Relaxed structures: MgBr2 on HfNCl

In the stack, the two sheets are strained by up to about 3% to share a cell.

The stack (Br24Cl26Hf26Mg12N26), relaxed in r2SCAN+rVV10:
114
Lattice="13.0491 0 0 -6.5245 11.3008 0 0 0 26.6496" pbc="T T F"
Cl 2.006 0.579 7.041
Cl 11.544 1.45 7.041
Cl 8.031 2.319 7.039
Cl 4.516 3.187 7.039
Cl 1.003 4.057 7.04
Cl -2.509 4.925 7.04
Cl 7.025 5.797 7.04
Cl 3.513 6.667 7.04
Cl -0.001 7.534 7.039
Cl -3.514 8.404 7.04
Cl 6.021 9.274 7.041
Cl 2.509 10.143 7.04
Cl -1.006 11.011 7.04
Hf -0.001 0.001 8.822
Hf 9.535 0.87 8.823
Hf 6.022 1.739 8.823
Hf 2.509 2.609 8.823
Hf -1.004 3.478 8.823
Hf 8.532 4.347 8.823
Hf 5.018 5.216 8.823
Hf 1.505 6.086 8.823
Hf -2.008 6.954 8.823
Hf 7.528 7.824 8.823
Hf 4.014 8.693 8.823
Hf 0.501 9.563 8.823
Hf -3.011 10.432 8.823
N 7.527 0.291 9.253
N 4.015 1.16 9.253
N 0.501 2.029 9.253
N 10.037 2.898 9.253
N 6.524 3.767 9.253
N 3.011 4.637 9.253
N -0.502 5.506 9.254
N 9.034 6.375 9.253
N 5.521 7.245 9.253
N 2.006 8.114 9.254
N -1.506 8.982 9.253
N -5.019 9.852 9.252
N 4.516 10.722 9.252
N -0.001 0.001 10.956
N 9.533 0.869 10.958
N 6.022 1.74 10.959
N 2.509 2.61 10.958
N -1.005 3.478 10.958
N 8.532 4.346 10.959
N 5.019 5.216 10.959
N 1.506 6.086 10.96
N -2.007 6.954 10.959
N 7.529 7.823 10.957
N 4.014 8.692 10.957
N 0.501 9.564 10.959
N -3.01 10.433 10.957
Hf 7.527 0.291 11.39
Hf 4.015 1.16 11.388
Hf 0.501 2.029 11.387
Hf 10.037 2.898 11.389
Hf 6.524 3.767 11.389
Hf 3.012 4.637 11.39
Hf -0.502 5.506 11.391
Hf 9.034 6.374 11.388
Hf 5.52 7.244 11.387
Hf 2.007 8.114 11.39
Hf -1.506 8.983 11.389
Hf -5.019 9.853 11.384
Hf 4.516 10.722 11.386
Cl 2 0.584 13.158
Cl 11.537 1.444 13.165
Cl 8.03 2.318 13.179
Cl 4.515 3.19 13.177
Cl 0.997 4.058 13.175
Cl -2.509 4.926 13.179
Cl 7.032 5.796 13.172
Cl 3.518 6.662 13.176
Cl 0.001 7.536 13.182
Cl -3.508 8.411 13.163
Cl 6.025 9.269 13.154
Cl 2.509 10.135 13.172
Cl -1.008 11.018 13.176
Br 2.493 0.162 16.629
Br 9.013 0.174 16.615
Br 5.75 2.049 16.611
Br -0.77 2.057 16.624
Br 2.487 3.937 16.612
Br 9.006 3.938 16.61
Br -0.774 5.816 16.61
Br 5.743 5.818 16.616
Br -4.045 7.696 16.625
Br 2.482 7.707 16.614
Br -0.779 9.583 16.613
Br 5.741 9.593 16.633
Mg 0.319 0.164 18.139
Mg 6.845 0.164 18.135
Mg 3.569 2.056 18.134
Mg 10.092 2.056 18.134
Mg -2.942 5.813 18.135
Mg 3.582 5.814 18.135
Mg 0.305 7.706 18.133
Mg 6.83 7.704 18.136
Mg 0.314 3.935 18.155
Mg 6.838 3.934 18.155
Mg -2.948 9.585 18.157
Mg 3.575 9.585 18.156
Br 4.662 0.173 19.669
Br 11.184 0.174 19.67
Br 1.399 2.053 19.672
Br 7.922 2.053 19.671
Br -1.867 3.937 19.67
Br 4.659 3.936 19.67
Br 1.398 5.823 19.668
Br 7.922 5.822 19.669
Br -1.864 7.702 19.671
Br 4.659 7.702 19.672
Br -5.128 9.586 19.672
Br 1.396 9.587 19.67
